Relaxed point defects in Sc4ZnSnS12Ga2 (P21)

Each is one defect in a periodic cell, named by the atoms that it adds and removes. Nearby atoms may have rearranged, and its site needn't be the most stable one. Unless it was free, the lattice is the bulk crystal's, which may come from another functional.

S in place of one Sn atom (Ga8S49Sc16Sn3Zn4, charge +1, atomic moments summing to 0.7 μB), relaxed in r2SCAN:
80
Lattice="-7.5024 0 10.1468 7.501 0 10.1615 -7.5017 12.4183 -0.0073" pbc="T T T"
Sc -4.741 7.665 1.537
S -6.551 7.432 3.417
S -2.817 7.447 3.366
S -2.824 2.192 3.56
S 0.939 2.183 3.568
Sc -2.771 4.815 3.628
S -6.591 10.927 4.758
Ga -4.683 2.515 4.9
Ga -0.951 2.494 4.866
Ga -2.818 8.729 5.245
S -4.689 4.762 5.296
Ga -6.565 8.71 5.302
S -0.945 4.732 5.357
Sc -8.401 11.015 6.501
Sc -4.73 11.056 6.492
S -8.45 8.394 6.593
S -4.682 8.405 6.575
S -0.955 8.394 6.578
S -0.948 1.224 6.743
S -4.689 1.236 6.772
S 2.79 1.242 6.774
S -2.822 11.239 8.224
S -10.325 11.254 8.341
S -6.552 11.174 8.352
S -6.672 4.009 8.53
S 0.845 4.012 8.542
Sc -6.634 1.347 8.623
Sc 0.87 1.355 8.633
Sc 4.74 1.393 8.61
Sc -2.759 1.482 8.61
S -2.751 4.11 8.566
Sn -4.73 3.795 9.879
Sn 2.803 3.781 9.886
Zn -8.459 3.626 10.03
Zn -0.935 3.644 10.032
S -6.493 7.53 10.023
S 0.903 7.548 10.036
S -10.322 7.648 9.962
S -2.803 7.845 10.006
Zn -6.6 9.815 10.161
Zn 0.954 9.835 10.198
S -0.969 1.34 10.305
S 6.542 1.311 10.313
S -4.689 1.423 10.328
S 2.807 1.403 10.335
Sn -10.289 10.031 10.407
S -2.77 9.833 10.559
Sc -8.393 7.522 11.677
S -8.307 10.206 11.746
S -4.458 10.221 11.675
S -1.124 10.157 11.728
S -12.293 10.283 11.73
Sc -0.851 7.455 11.778
Sc -4.772 7.6 11.778
S -8.441 4.948 11.922
S -0.957 4.938 11.942
S -4.667 5.019 11.957
S 2.815 5.03 11.95
S -6.575 7.438 13.567
S -2.816 7.424 13.556
S -2.825 2.191 13.728
S 0.95 2.18 13.719
Sc -6.622 4.777 13.789
Sc -2.77 4.794 13.832
Sc 0.908 4.77 13.8
S -6.548 10.931 14.915
Ga -0.936 2.491 15.017
S -10.315 10.972 14.963
S -2.814 10.959 15
Ga -4.697 2.518 15.055
Ga -2.821 8.725 15.434
S -0.924 4.724 15.521
S -4.708 4.761 15.455
Ga -6.568 8.714 15.454
Sc -8.411 11.027 16.65
Sc -4.74 11.042 16.657
S -4.691 8.404 16.751
S -0.928 1.229 16.89
S -6.579 11.169 18.511
S -2.742 4.049 18.696

Zn in place of one S atom (Ga8S47Sc16Sn4Zn5, charge +2), relaxed in r2SCAN:
80
Lattice="-7.5024 0 10.1468 7.501 0 10.1615 -7.5017 12.4183 -0.0073" pbc="T T T"
Sc -4.986 7.714 1.897
S -2.861 7.421 3.421
S -2.826 2.129 3.521
S 0.916 2.095 3.519
Sc -2.772 4.741 3.608
S -6.742 7.345 3.596
Ga -0.962 2.429 4.832
Ga -4.684 2.446 4.868
S -6.641 10.757 4.902
S -4.705 4.695 5.24
S -0.944 4.666 5.322
Ga -2.837 8.698 5.321
Ga -6.544 8.571 5.493
Sc -4.783 10.981 6.581
Sc -8.449 11.057 6.641
S 2.826 1.197 6.724
S -8.585 8.296 6.741
S -4.662 8.32 6.73
S -0.976 8.339 6.661
S -4.661 1.22 6.777
S -0.929 1.223 6.755
S -6.598 4.096 8.417
S 0.83 4.167 8.393
S -10.333 11.233 8.422
S -6.561 11.231 8.449
S -2.832 11.196 8.409
Sc 4.751 1.287 8.506
S -2.724 4.084 8.498
Sc -6.62 1.405 8.578
Sc 0.927 1.474 8.603
Sc -2.728 1.475 8.663
Zn -9.511 7.253 8.707
Sn 2.813 4.215 9.707
Sn -4.694 3.846 9.827
Zn -8.394 3.919 9.906
Zn -0.899 3.741 9.967
S -2.853 7.662 9.999
S 0.987 7.522 10.138
S -6.724 7.561 10.063
S 6.475 1.616 10.196
S 2.956 1.834 10.187
Sn -10.254 9.492 10.152
S -0.869 1.439 10.291
S -4.709 1.475 10.309
Zn -6.651 9.915 10.34
Zn 0.957 9.864 10.302
Sn -2.808 10.041 10.53
S -12.104 10.16 11.615
Sc -0.957 7.532 11.719
Sc -4.758 7.657 11.685
S -8.515 10.158 11.734
S -0.833 10.213 11.831
S -4.812 10.262 11.813
S -8.451 5.05 11.927
S -4.704 5.038 11.918
S -0.947 4.957 11.911
S 2.827 5.136 11.941
Sc -8.253 7.617 12.035
S -2.826 2.111 13.62
S -2.867 7.397 13.57
S 0.96 2.086 13.673
Sc -2.779 4.741 13.74
Sc 0.884 4.67 13.744
S -6.456 7.366 13.696
Sc -6.613 4.683 13.76
Ga -0.957 2.398 14.925
Ga -4.683 2.422 14.953
S -6.553 10.853 14.999
S -10.355 10.921 15.068
S -2.808 10.9 15.068
S -4.691 4.654 15.406
Ga -2.919 8.681 15.439
S -0.948 4.624 15.458
Ga -6.57 8.653 15.575
Sc -8.39 10.963 16.694
S -0.94 1.187 16.846
Sc -4.728 11.045 16.753
S -4.684 8.358 16.878
S -6.601 11.197 18.572
S -2.628 4.977 18.752

Zn in place of one S atom (Ga8S47Sc16Sn4Zn5, charge +4), loosely relaxed in r2SCAN:
80
Lattice="-7.5024 0 10.1468 7.501 0 10.1615 -7.5017 12.4183 -0.0073" pbc="T T T"
S -0.917 1.376 0.149
Sc -4.746 7.816 1.521
S 0.895 2.205 3.373
S -6.571 7.455 3.385
S -2.811 7.471 3.363
S -2.827 2.268 3.549
Sc -2.792 4.896 3.768
Ga -0.944 2.489 4.838
S -6.53 10.942 4.817
Ga -4.686 2.527 4.902
Ga -2.809 8.718 5.241
S -0.739 4.724 5.286
Ga -6.578 8.687 5.268
S -4.689 4.764 5.408
Sc -8.42 10.969 6.483
S 2.813 1.372 6.582
S -4.688 8.317 6.575
S -8.448 8.373 6.571
S -0.954 8.376 6.575
Sc -4.737 10.814 6.565
S -4.685 1.206 6.723
S -0.914 1.235 6.708
Zn 2.773 3.48 7.339
S -10.329 11.274 8.304
S -2.831 11.256 8.342
S -6.656 4.056 8.445
S -6.564 11.17 8.365
Sc -6.581 1.32 8.544
Sc -2.794 1.462 8.535
S -2.741 4.119 8.485
Sc 4.85 1.377 8.65
S 0.985 4.061 8.618
Sc 0.776 1.24 8.655
Sn -4.717 3.837 9.807
Zn -8.293 3.646 9.994
Zn -1.092 3.633 10.024
S -6.557 7.604 9.981
S 0.978 7.642 9.984
S -10.335 7.73 9.957
S -2.814 7.706 9.961
S 2.815 1.306 10.286
S -0.998 1.365 10.3
S -4.684 1.47 10.288
Sn 2.785 3.691 10.262
Zn -6.564 9.913 10.301
Zn 0.936 9.958 10.271
Sn -10.303 10.114 10.404
Sn -2.804 10.079 10.456
Sc -8.401 7.699 11.629
Sc -4.754 7.744 11.65
Sc -0.851 7.696 11.628
S -8.626 5.016 11.795
S -0.761 5.011 11.814
S -8.359 10.306 11.776
S -4.772 10.328 11.79
S -0.845 10.307 11.788
S -12.267 10.394 11.75
S -4.683 5.039 11.935
S 2.825 5.136 12.109
Sc -6.828 4.865 13.393
Sc -2.55 4.908 13.422
S -2.762 2.233 13.529
S -6.558 7.385 13.533
S -2.823 7.413 13.503
S 0.956 2.256 13.705
Sc 0.927 4.867 13.916
Ga -4.682 1.822 14.524
S -6.579 10.904 14.909
Ga -0.927 2.498 14.997
S -2.808 10.938 14.975
S -10.36 10.983 15.034
S -1.114 4.734 15.446
Ga -6.574 8.676 15.422
Ga -2.812 8.699 15.399
Sc -8.384 10.972 16.643
Sc -4.739 10.975 16.623
S -4.689 8.345 16.706
S -0.962 1.235 16.862
S -6.565 11.191 18.486
S -2.917 4.092 18.754

Zn in place of one S atom (Ga8S47Sc16Sn4Zn5, charge -2), relaxed in r2SCAN:
80
Lattice="-7.5024 0 10.1468 7.501 0 10.1615 -7.5017 12.4183 -0.0073" pbc="T T T"
Sc -4.805 7.501 1.752
S -6.646 7.473 3.478
S -2.781 7.459 3.451
S -2.844 2.231 3.639
S 0.936 2.225 3.603
Sc -2.869 4.856 3.735
S -6.548 11.002 4.782
Ga -0.958 2.564 4.912
Ga -4.707 2.557 4.974
Ga -6.568 8.803 5.314
Ga -2.806 8.793 5.28
S -0.939 4.797 5.374
S -4.719 4.774 5.473
Sc -8.444 11.117 6.517
Sc -4.747 11.097 6.549
S -0.935 8.442 6.615
S -8.471 8.456 6.577
S -4.685 8.455 6.603
S -0.948 1.254 6.734
S -4.72 1.281 6.826
S 2.853 1.276 6.778
S 0.53 3.914 8.188
S -10.314 11.335 8.243
S -6.561 11.192 8.353
S -2.836 11.366 8.39
Sc 0.911 1.471 8.638
S -6.594 3.965 8.598
S -2.778 4.063 8.593
Sc -6.63 1.3 8.691
Sc -2.729 1.395 8.655
Sc 4.71 1.733 8.671
Sn 2.559 4.521 9.467
Sn -10.33 9.071 9.633
S -2.819 7.647 9.933
Sn -4.678 3.737 9.959
Zn -0.931 3.653 10.004
S -6.57 7.422 10.022
Zn -8.329 3.591 10.111
Zn -10.179 6.106 10.084
S 0.966 7.414 10.052
S 2.786 2.018 10.207
Zn -6.667 9.789 10.193
S -0.919 1.356 10.335
Zn 1.032 9.768 10.267
S 6.512 1.317 10.361
S -4.676 1.365 10.394
Sn -2.789 10.042 10.387
S -11.984 9.933 11.415
S -8.642 9.938 11.379
Sc -4.735 7.659 11.641
Sc -0.898 7.516 11.656
S -0.813 10.175 11.723
S -4.807 10.251 11.676
Sc -8.303 7.528 11.844
S -0.911 4.938 11.94
S -8.461 4.914 11.992
S -4.675 5.024 11.993
S 2.807 4.967 12.208
S -2.823 7.445 13.513
S -6.497 7.454 13.612
S -2.797 2.21 13.743
S 0.947 2.209 13.789
Sc -6.613 4.816 13.828
Sc -2.727 4.828 13.785
Sc 0.949 4.827 13.857
S -6.582 10.99 14.947
S -2.81 10.988 14.909
S -10.303 11.015 15.022
Ga -4.674 2.541 15.057
Ga -0.929 2.529 15.078
Ga -2.809 8.774 15.363
S -4.668 4.779 15.466
S -0.95 4.766 15.534
Ga -6.557 8.788 15.466
S -4.656 8.458 16.73
Sc -8.395 11.072 16.706
Sc -4.664 11.135 16.664
S -0.945 1.259 16.949
S -6.548 11.139 18.528
S -2.384 4.226 18.616

Zn in place of one S atom (Ga8S47Sc16Sn4Zn5, charge +1, atomic moments summing to 0.7 μB), loosely relaxed in r2SCAN:
80
Lattice="-7.5024 0 10.1468 7.501 0 10.1615 -7.5017 12.4183 -0.0073" pbc="T T T"
Sc -4.979 7.659 1.901
S -2.857 7.442 3.444
S -2.847 2.138 3.549
S 0.893 2.119 3.554
Sc -2.833 4.758 3.607
S -6.761 7.367 3.582
Ga -4.695 2.451 4.907
Ga -0.993 2.455 4.87
S -6.629 10.824 4.867
S -4.718 4.69 5.307
S -0.981 4.692 5.33
Ga -2.821 8.742 5.318
Ga -6.549 8.637 5.445
Sc -4.786 11.017 6.565
Sc -8.444 11.072 6.621
S 2.821 1.206 6.733
S -8.537 8.333 6.695
S -4.665 8.36 6.688
S -0.963 8.375 6.65
S -4.671 1.204 6.803
S -0.959 1.208 6.761
S 0.664 4.036 8.291
S -10.327 11.188 8.416
S -6.567 11.21 8.42
S -2.84 11.21 8.402
S -6.57 4.043 8.453
S -2.749 4.03 8.53
Sc 4.713 1.325 8.562
Sc -6.633 1.387 8.614
Sc 0.923 1.517 8.622
Sc -2.728 1.417 8.697
Zn -8.919 7.184 8.802
Sn 2.776 4.442 9.544
Sn -4.691 3.779 9.871
Zn -8.424 3.909 9.908
Zn -0.913 3.682 9.98
S -6.793 7.537 9.993
S -2.876 7.614 9.981
S 2.93 1.968 10.133
S 0.984 7.48 10.128
Sn -10.231 9.405 10.131
S 6.471 1.602 10.234
S -4.715 1.412 10.347
S -0.886 1.383 10.325
Zn 0.973 9.823 10.283
Zn -6.685 9.926 10.313
Sn -2.817 10.001 10.485
S -12.096 10.114 11.586
Sc -0.954 7.49 11.694
Sc -4.758 7.612 11.683
S -8.507 10.152 11.741
S -4.827 10.2 11.773
S -0.846 10.171 11.791
S -0.953 4.93 11.913
S -4.726 5.014 11.937
S -8.462 5.052 11.949
S 2.804 5.129 12.016
Sc -8.298 7.622 12.051
S -2.882 7.394 13.55
S -2.836 2.123 13.653
S 0.953 2.092 13.709
S -6.469 7.384 13.676
Sc -6.651 4.699 13.789
Sc -2.776 4.74 13.752
Sc 0.916 4.685 13.752
Ga -4.699 2.447 14.981
Ga -0.957 2.424 14.957
S -6.551 10.898 14.993
S -2.816 10.881 15.053
S -10.344 10.959 15.06
S -4.7 4.679 15.418
Ga -2.926 8.665 15.445
S -0.951 4.651 15.457
Ga -6.567 8.698 15.547
Sc -8.387 11.005 16.693
Sc -4.72 11.042 16.757
S -0.957 1.215 16.882
S -4.708 8.356 16.858
S -6.603 11.179 18.568
S -2.374 5.092 18.678

Zn in place of one S atom (Ga8S47Sc16Sn4Zn5, charge +3, atomic moments summing to 0.5 μB), loosely relaxed in r2SCAN:
80
Lattice="-7.5024 0 10.1468 7.501 0 10.1615 -7.5017 12.4183 -0.0073" pbc="T T T"
Sc -4.744 7.784 1.529
S -6.564 7.438 3.391
S -2.813 7.454 3.368
S -2.826 2.239 3.546
S 0.928 2.229 3.468
Sc -2.811 4.865 3.704
Ga -0.952 2.499 4.845
S -6.55 10.914 4.799
Ga -4.689 2.508 4.891
S -0.824 4.746 5.289
Ga -6.575 8.675 5.28
Ga -2.81 8.7 5.256
S -4.693 4.755 5.359
Sc -4.736 10.877 6.523
Sc -8.409 10.966 6.487
S -4.688 8.337 6.585
S -8.451 8.364 6.581
S -0.95 8.364 6.592
S -4.687 1.207 6.732
S -0.916 1.227 6.708
S 2.813 1.25 6.71
Zn 2.779 3.667 6.981
S -2.827 11.233 8.34
S -10.322 11.27 8.316
S -6.563 11.151 8.359
Sc -2.775 1.466 8.544
S 0.993 4.026 8.486
S -6.645 4.051 8.457
S -2.757 4.119 8.49
Sc 0.843 1.247 8.62
Sc -6.603 1.324 8.554
Sc 4.781 1.382 8.616
Sn -4.717 3.821 9.841
Zn -8.327 3.653 9.968
Zn -1.054 3.655 9.983
S -6.551 7.589 10
S 0.97 7.625 9.995
S -10.326 7.716 9.965
S -2.814 7.686 9.98
Sn 2.784 3.713 10.108
S 2.813 1.337 10.33
S -0.962 1.391 10.275
S 6.549 1.39 10.288
S -4.684 1.452 10.289
Zn -6.559 9.902 10.292
Zn 0.938 9.941 10.277
Sn -10.3 10.099 10.41
Sn -2.8 10.064 10.448
Sc -8.396 7.675 11.648
Sc -4.75 7.731 11.673
Sc -0.853 7.671 11.65
S -8.593 5.001 11.799
S -0.798 4.999 11.816
S -8.351 10.287 11.776
S -4.766 10.319 11.787
S -0.847 10.287 11.792
S -12.263 10.366 11.755
S -4.687 5.035 11.96
S 2.822 5.103 12.02
Sc -6.824 4.834 13.459
Sc -2.561 4.873 13.481
S -2.826 7.403 13.524
S -2.806 2.253 13.625
S -6.554 7.379 13.553
S 0.949 2.226 13.702
Sc 0.938 4.836 13.854
Ga -4.692 2.365 14.844
S -6.571 10.892 14.925
Ga -0.928 2.504 15
S -2.812 10.931 14.99
S -10.333 10.95 15.017
S -1.042 4.751 15.446
Ga -6.573 8.666 15.441
Ga -2.812 8.694 15.411
Sc -8.391 10.967 16.646
Sc -4.738 10.98 16.642
S -4.686 8.346 16.727
S -0.963 1.228 16.863
S -6.568 11.185 18.498
S -2.92 4.071 18.632

Zn in place of one S atom (Ga8S47Sc16Sn4Zn5, charge -1, atomic moments summing to 0.6 μB), loosely relaxed in r2SCAN:
80
Lattice="-7.5024 0 10.1468 7.501 0 10.1615 -7.5017 12.4183 -0.0073" pbc="T T T"
Sc -4.877 7.517 1.775
S -2.794 7.468 3.407
S -6.687 7.472 3.496
S -2.859 2.234 3.641
S 0.906 2.214 3.587
Sc -2.9 4.853 3.734
S -6.556 11 4.783
Ga -0.974 2.552 4.917
Ga -4.715 2.547 4.991
Ga -6.57 8.801 5.328
Ga -2.812 8.798 5.251
S -0.946 4.792 5.35
S -4.728 4.767 5.487
Sc -8.43 11.109 6.516
Sc -4.741 11.102 6.534
S -0.951 8.426 6.595
S -8.472 8.455 6.592
S -4.677 8.458 6.59
S -4.684 1.247 6.835
S -0.935 1.264 6.766
S 2.847 1.285 6.772
S 0.629 3.99 8.284
S -10.313 11.253 8.28
S -6.55 11.217 8.356
S -2.827 11.355 8.37
Sc 4.741 1.683 8.639
S -6.582 3.964 8.576
S -2.744 4.028 8.589
Sc -6.613 1.29 8.679
Sc -2.714 1.379 8.692
Sc 0.938 1.48 8.654
Sn 2.679 4.454 9.561
Sn -10.289 9.179 9.81
Sn -4.666 3.734 9.941
Zn -10.171 6.107 9.917
S -2.824 7.647 9.923
Zn -0.91 3.658 10.031
S -6.58 7.474 10.02
Zn -8.335 3.597 10.063
S 0.964 7.402 10.058
S 2.846 1.984 10.235
Zn -6.627 9.838 10.206
Zn 1.013 9.752 10.242
S 6.528 1.33 10.349
S -0.889 1.354 10.347
S -4.672 1.362 10.397
Sn -2.779 10.045 10.377
S -12.025 9.968 11.45
S -8.581 10.027 11.459
Sc -4.723 7.673 11.637
Sc -0.921 7.509 11.654
S -0.807 10.169 11.715
S -4.782 10.265 11.688
S -8.567 4.998 11.892
Sc -8.264 7.586 11.855
S -0.93 4.939 11.959
S -4.698 5.03 11.968
S 2.743 4.988 12.23
S -2.833 7.449 13.513
S -6.488 7.44 13.605
S -2.816 2.208 13.736
S 0.937 2.211 13.801
Sc -6.636 4.796 13.79
Sc -2.758 4.827 13.778
Sc 0.91 4.818 13.898
S -6.568 10.958 14.938
S -2.807 10.99 14.931
Ga -4.695 2.539 15.043
S -10.303 11.021 15.004
Ga -0.953 2.525 15.075
S -4.719 4.781 15.434
Ga -2.807 8.771 15.368
S -0.994 4.762 15.541
Ga -6.557 8.758 15.475
S -4.652 8.433 16.737
Sc -8.392 11.057 16.684
Sc -4.681 11.1 16.661
S -0.925 1.236 16.932
S -2.384 4.179 18.512
S -6.553 11.126 18.519

Zn in place of one Ga atom (Ga7S48Sc16Sn4Zn5, charge -1), relaxed in r2SCAN:
80
Lattice="-7.5024 0 10.1468 7.501 0 10.1615 -7.5017 12.4183 -0.0073" pbc="T T T"
Sc -4.752 7.661 1.542
S -6.553 7.418 3.404
S -2.813 7.437 3.382
S -2.803 2.184 3.555
S 0.926 2.172 3.559
Sc -2.772 4.806 3.64
S -6.567 10.935 4.785
Ga -4.699 2.497 4.861
Ga -0.942 2.489 4.861
S -4.673 4.74 5.299
Ga -6.559 8.696 5.268
Ga -2.81 8.727 5.253
S -0.936 4.722 5.361
Sc -8.395 11 6.51
Sc -4.735 11.038 6.509
S -8.447 8.394 6.568
S -4.684 8.402 6.578
S -0.945 8.404 6.586
S -0.94 1.215 6.741
S -4.676 1.227 6.76
S 2.809 1.227 6.764
S -10.32 11.235 8.344
S -6.563 11.157 8.365
S -2.828 11.227 8.356
S -6.652 4.008 8.521
S 0.852 3.997 8.542
Sc -6.647 1.331 8.588
Sc 0.886 1.336 8.621
Sc -2.761 1.466 8.611
Sc 4.773 1.461 8.587
S -2.75 4.067 8.563
Sn -4.724 3.793 9.901
Sn 2.797 3.79 9.906
Zn -0.934 3.644 10.049
Zn -8.433 3.652 10.026
S 0.953 7.546 10.011
S -10.318 7.637 9.968
S -6.548 7.555 10.001
S -2.816 7.63 9.979
S -0.955 1.327 10.295
S 6.546 1.343 10.314
S -4.692 1.412 10.317
S 2.827 1.41 10.322
Zn -6.568 9.867 10.268
Zn 0.931 9.858 10.276
Sn -10.29 10.014 10.416
Sn -2.788 10.007 10.424
Sc -8.38 7.535 11.681
Sc -0.879 7.519 11.704
Sc -4.746 7.664 11.697
S -12.261 10.279 11.747
S -8.348 10.215 11.776
S -0.848 10.208 11.785
S -4.759 10.28 11.756
S -0.94 4.945 11.936
S -8.44 4.953 11.924
S -4.681 5.035 11.955
S 2.819 5.032 11.961
S -2.826 7.429 13.528
S -6.566 7.425 13.563
S -2.869 2.195 13.678
S 0.99 2.182 13.691
Sc -2.739 4.748 13.829
Sc 0.864 4.723 13.829
Sc -6.602 4.778 13.786
S -6.564 10.939 14.94
Ga -4.676 2.496 15.011
Zn -0.948 2.498 14.994
S -10.313 10.967 15.001
S -2.807 10.964 15.006
Ga -6.565 8.71 15.436
Ga -2.816 8.715 15.39
S -4.712 4.739 15.453
S -0.937 4.792 15.503
S -4.682 8.403 16.731
Sc -4.737 11.038 16.663
Sc -8.395 11.055 16.674
S -0.94 1.213 16.909
S -6.553 11.149 18.524
S -2.745 4.075 18.707

Zn in place of one Sn atom (Ga8S48Sc16Sn3Zn5, charge -2), relaxed in r2SCAN:
80
Lattice="-7.5024 0 10.1468 7.501 0 10.1615 -7.5017 12.4183 -0.0073" pbc="T T T"
S -0.933 1.332 0.172
Sc -4.788 7.691 1.511
S -6.582 7.425 3.383
S -2.821 7.436 3.366
S -2.824 2.192 3.569
S 0.946 2.181 3.586
Sc -2.769 4.835 3.615
S -6.526 10.947 4.825
Ga -4.692 2.521 4.902
Ga -0.945 2.496 4.869
Ga -6.542 8.71 5.246
S -0.94 4.73 5.347
S -4.696 4.761 5.277
Ga -2.816 8.699 5.254
S -8.447 8.392 6.542
Sc -8.371 10.987 6.51
S -0.942 8.349 6.574
S -4.687 8.362 6.573
Sc -4.674 11.002 6.614
S -0.941 1.217 6.744
S -4.687 1.229 6.769
S 2.813 1.223 6.792
S -10.324 11.226 8.343
S -6.584 11.156 8.387
S -2.819 11.157 8.412
S -6.649 3.995 8.52
S -2.738 4.045 8.54
S 0.85 3.979 8.533
Sc -6.627 1.317 8.629
Sc 0.88 1.304 8.636
Sc -2.757 1.444 8.615
Sc 4.744 1.301 8.651
Sn -4.705 3.818 9.888
Sn 2.801 3.761 9.884
Zn -8.441 3.634 10.02
Zn -0.936 3.655 10.05
S -10.323 7.641 9.971
S -6.571 7.575 9.972
S -2.826 7.589 9.96
S 0.967 7.572 9.975
S -0.964 1.333 10.308
S -4.679 1.429 10.331
Zn -6.495 9.892 10.333
Zn 0.834 9.892 10.332
S 2.8 1.392 10.364
Zn -2.801 9.915 10.413
Sn -10.298 10.018 10.43
Sc -0.967 7.694 11.588
Sc -4.665 7.8 11.596
Sc -8.349 7.567 11.656
S -0.936 10.185 11.739
S -12.273 10.29 11.747
S -4.692 10.264 11.707
S -8.354 10.223 11.782
S -8.444 4.95 11.914
S -4.695 5.04 11.945
S -0.937 4.953 11.931
S 2.818 5.026 11.937
S -6.544 7.423 13.537
S -2.821 7.431 13.523
S -2.827 2.182 13.738
S 0.936 2.181 13.741
Sc -2.764 4.837 13.747
Sc -6.604 4.815 13.761
Sc 0.873 4.819 13.758
Ga -0.95 2.495 15.039
S -10.311 10.942 15.025
S -6.609 10.944 14.98
S -2.81 10.988 15.023
Ga -4.689 2.517 15.073
S -4.691 4.759 15.436
Ga -6.58 8.706 15.401
Ga -2.817 8.741 15.362
S -0.945 4.731 15.502
S -4.685 8.403 16.703
Sc -4.761 11.016 16.665
Sc -8.456 10.971 16.769
S -0.944 1.211 16.91
S -6.542 11.163 18.543
S -2.744 3.998 18.692

Zn in place of one Sn atom (Ga8S48Sc16Sn3Zn5, charge -1, atomic moments summing to 0.7 μB), loosely relaxed in r2SCAN:
80
Lattice="-7.5024 0 10.1468 7.501 0 10.1615 -7.5017 12.4183 -0.0073" pbc="T T T"
Sc -4.765 7.68 1.534
S -6.572 7.422 3.399
S -2.818 7.435 3.373
S -2.824 2.19 3.56
S 0.947 2.182 3.578
Sc -2.769 4.825 3.622
S -6.535 10.937 4.809
Ga -4.689 2.518 4.895
Ga -0.945 2.494 4.861
S -4.695 4.757 5.283
Ga -6.548 8.705 5.267
Ga -2.816 8.701 5.259
S -0.94 4.727 5.35
Sc -8.379 10.997 6.503
S -8.45 8.395 6.559
S -4.685 8.369 6.581
S -0.943 8.357 6.58
Sc -4.679 11.012 6.596
S -0.942 1.219 6.738
S -4.686 1.233 6.767
S 2.811 1.225 6.789
S -10.323 11.236 8.329
S -6.587 11.157 8.374
S -2.819 11.169 8.403
S -6.655 4.003 8.527
S 0.852 3.991 8.539
Sc -6.629 1.33 8.622
Sc 0.878 1.318 8.629
Sc 4.746 1.324 8.643
Sc -2.756 1.461 8.607
S -2.741 4.071 8.555
Sn -4.712 3.816 9.893
Sn 2.802 3.765 9.89
Zn -8.443 3.634 10.027
Zn -0.933 3.655 10.047
S -10.325 7.628 9.968
S -6.561 7.569 9.987
S -2.816 7.643 10.002
S 0.961 7.57 9.998
S -0.965 1.337 10.303
S 6.567 1.326 10.33
S -4.679 1.431 10.324
Zn -6.535 9.889 10.307
Zn 0.9 9.89 10.299
S 2.8 1.395 10.354
Sn -10.292 10.008 10.402
Zn -2.822 9.97 10.394
Sc -0.937 7.618 11.649
Sc -4.694 7.764 11.646
Sc -8.363 7.554 11.669
S -0.925 10.151 11.659
S -12.257 10.286 11.742
S -4.711 10.251 11.668
S -8.363 10.22 11.776
S -8.443 4.95 11.918
S -4.687 5.045 11.95
S -0.943 4.95 11.934
S 2.815 5.026 11.945
S -6.554 7.425 13.549
S -2.821 7.431 13.538
S -2.828 2.185 13.731
S 0.936 2.18 13.735
Sc -6.607 4.806 13.77
Sc -2.769 4.824 13.772
Sc 0.88 4.805 13.774
Ga -0.951 2.491 15.033
S -10.313 10.944 15.016
S -6.602 10.94 14.966
S -2.808 10.975 14.991
Ga -4.691 2.514 15.069
S -4.696 4.756 15.445
Ga -6.575 8.706 15.417
Ga -2.819 8.735 15.386
S -0.942 4.727 15.509
S -4.685 8.409 16.722
Sc -8.453 10.981 16.748
Sc -4.754 11.027 16.654
S -0.942 1.212 16.905
S -6.543 11.165 18.526
S -2.743 4.004 18.698

Sc in place of one S atom (Ga8S47Sc17Sn4Zn4, charge +1), loosely relaxed in r2SCAN:
80
Lattice="-7.5024 0 10.1468 7.501 0 10.1615 -7.5017 12.4183 -0.0073" pbc="T T T"
Sc -4.855 7.75 1.939
S -2.748 7.47 3.484
S -2.831 2.167 3.591
S 0.946 2.188 3.596
Sc -2.852 4.811 3.639
S -6.705 7.397 3.568
Ga -4.676 2.461 4.949
Ga -0.973 2.471 4.915
S -6.642 10.788 4.965
S -0.934 4.726 5.303
S -4.716 4.695 5.378
Ga -2.791 8.704 5.377
Ga -6.557 8.59 5.477
S -8.599 8.157 6.636
Sc -4.754 10.977 6.648
S 2.812 1.191 6.739
S -4.66 8.323 6.728
S -0.935 8.319 6.74
Sc -8.428 11.035 6.726
S -0.999 1.143 6.762
S -4.703 1.181 6.831
S 0.508 3.886 8.104
S -6.63 4.039 8.456
S -2.787 4.01 8.492
S -10.325 11.129 8.509
S -6.55 11.183 8.475
S -2.83 11.355 8.455
Sc 0.9 1.495 8.636
Sc 4.66 1.653 8.59
Sc -6.674 1.358 8.66
Sc -2.755 1.375 8.725
Sn 2.517 4.59 9.448
Sn -4.718 3.786 9.827
Zn -0.942 3.64 9.901
Zn -8.363 3.807 9.989
S -2.795 7.728 9.992
S -6.59 7.613 10.088
S 2.812 2.087 10.16
S 1.091 7.627 10.156
S 6.457 1.524 10.3
S -4.747 1.438 10.381
S -0.929 1.367 10.353
Sn -10.311 9.431 10.362
Zn -6.614 9.959 10.414
Zn 1.04 9.963 10.477
Sn -2.776 10.122 10.505
Sc -0.865 7.601 11.663
Sc -4.712 7.724 11.677
S -0.844 4.969 11.804
S -8.437 10.222 11.824
S -12.128 10.287 11.847
S -4.72 5.047 11.888
S -8.5 5.081 11.89
Sc -8.241 7.704 11.921
S -0.841 10.238 11.892
S -4.741 10.302 11.864
S 2.865 5.203 12.104
Sc -2.706 4.701 13.444
S -2.795 7.366 13.552
S -2.799 2.115 13.661
S 0.96 2.155 13.744
Sc -6.706 4.766 13.686
Sc 1.053 4.772 13.701
S -6.457 7.383 13.662
Ga -4.646 2.425 15.017
Ga -0.935 2.382 14.998
S -6.489 10.785 15.12
S -10.301 10.929 15.146
S -2.81 10.99 15.11
Ga -2.817 8.803 15.313
S -4.584 4.744 15.359
S -0.971 4.716 15.365
Ga -6.56 8.576 15.597
Sc -2.742 5.924 16.675
S -4.536 8.155 16.774
Sc -8.383 10.962 16.8
S -0.957 1.193 16.9
Sc -4.691 11.054 16.87
S -2.515 4.227 18.375
S -6.567 11.166 18.653
